Relaxed crystal structures

LaPtO3 (Pbcm), relaxed in r2SCAN:
{"group": "Pbcm", "cell": {"a": 4.054, "b": 13.08, "c": 5.649}, "sites": [["La", "4d", 0.2364, 0.0814, 0.25], ["Pt", "4d", 0.4324, 0.8314, 0.25], ["O", "4c", 0.3603, 0.25, 0], ["O", "8e", 0.2441, 0.5791, 0.5085]]}
